Relaxed surfaces of K3CuO3 (P-1)

Miller indices refer to the conventional cell with roughly a = 6.0 Å, b = 6.6 Å, c = 6.7 Å, alpha = 79.8°, beta = 89.3°, gamma = 66.7°. A slab's termination, or an adsorbate's site, needn't be the most stable one. Unless it was free, the lattice is the bulk crystal's, which may come from another functional.

A (111) slab (6 Cu, 18 K and 18 O atoms), relaxed in r2SCAN+U:
42
Lattice="6.9213 0 0 -2.9289 7.9699 0 0 0 27.1552" pbc="T T F"
K 1.005 2.878 7.845
K -0.403 7.455 7.809
K 4.799 4.352 8.373
O 5.744 1.957 8.813
O 0.291 5.227 8.804
Cu 6.287 0.276 9.303
Cu 1.992 5.753 9.313
O 1.607 7.567 9.252
O 1.104 0.817 9.608
O 2.536 4.033 9.578
O 3.679 6.434 9.759
K 3.55 1.799 10.135
K 0.169 3.239 10.688
K -0.896 6.536 10.818
K 3.364 4.595 12.039
K 2.224 7.753 12.138
K 1.868 1.35 12.731
O 4.312 2.276 12.965
O -1.22 4.622 13.151
O -0.071 7 13.241
Cu -0.935 2.8 13.519
Cu 0.461 5.297 13.637
O -0.402 1.098 13.914
O 0.746 3.475 14.004
O 2.136 5.821 14.19
K -2.342 6.747 14.424
K 4.223 0.344 15.017
K 3.084 3.502 15.116
K 0.422 1.561 16.338
K -0.642 4.858 16.468
K 2.898 6.298 17.021
O 2.769 1.663 17.396
O -1.578 7.28 17.547
O 3.912 4.064 17.578
Cu 4.456 2.344 17.842
O 4.841 0.53 17.903
Cu 0.16 7.821 17.852
O 0.703 6.14 18.342
O -0.764 2.87 18.351
K 1.649 3.745 18.782
K -0.071 0.642 19.347
K -1.478 5.219 19.31

A (101) slab (6 Cu, 18 K and 18 O atoms), relaxed in r2SCAN+U:
42
Lattice="6.5856 0 0 -1.1724 8.8366 0 0 0 26.6323" pbc="T T F"
K 4.755 7.594 7.85
K 1.336 8.465 7.952
K 2.292 4.479 8.231
O 0.561 0.72 8.882
O 0.194 6.105 8.89
Cu 5.758 1.854 9.248
O 0.292 3.349 9.187
Cu 5.586 4.7 9.248
O 4.542 0.452 9.461
O 4.137 5.807 9.534
O 4.52 3.209 9.643
K 2.385 1.888 10.301
K 2.149 7.116 10.611
K 5.483 7.715 10.749
K 0.437 3.975 11.886
K 3.803 4.588 11.893
K 4.744 1.057 12.253
O 1.817 5.931 12.898
O 2.569 2.429 13.007
O 1.481 8.541 12.978
Cu 1.382 1.049 13.316
Cu 0.421 7.036 13.316
O 5.819 5.656 13.626
O -0.015 2.154 13.734
O -0.851 8.38 13.655
K 3.644 7.028 14.38
K 4.585 3.497 14.739
K 1.366 4.11 14.746
K 2.905 0.371 15.883
K 6.239 0.969 16.022
K -0.583 6.197 16.331
O 3.868 4.876 16.989
O 4.251 2.279 17.099
O 3.846 7.633 17.171
Cu 2.802 3.385 17.384
O 1.511 4.736 17.446
Cu 2.63 6.231 17.384
O 1.608 1.98 17.742
O 1.242 7.365 17.75
K 6.096 3.606 18.402
K -0.705 8.457 18.68
K 3.633 0.492 18.783

A (100) slab (4 Cu, 12 K and 12 O atoms), relaxed in r2SCAN+U:
28
Lattice="6.5856 0 0 1.2087 6.5716 0 0 0 25.1202" pbc="T T F"
K 1.068 0.469 8.128
K 4.389 4.093 8.098
O 5.683 2.034 8.437
O 2.971 2.116 8.589
K 0.945 3.715 8.611
Cu 4.332 0.923 8.965
O 6.771 6.165 9.454
O 4.365 6.313 9.842
Cu 5.698 5.225 10.659
K 2.6 2.516 11.128
O 7.143 4.206 11.143
K 5.846 2.013 11.387
K 2.393 5.957 11.465
O 4.55 4.398 11.841
O 1.421 1.463 13.279
K 6.711 3.848 13.733
K 4.787 6.475 13.655
O 5.414 1.655 13.977
K 3.371 3.344 13.992
Cu 0.273 0.635 14.461
O 2.814 6.119 15.279
O 6.994 6.267 15.666
Cu 1.638 4.938 16.155
K 5.026 2.145 16.509
O 3 3.744 16.531
O 6.873 3.827 16.684
K 1.581 1.767 17.023
K 4.903 5.391 16.992
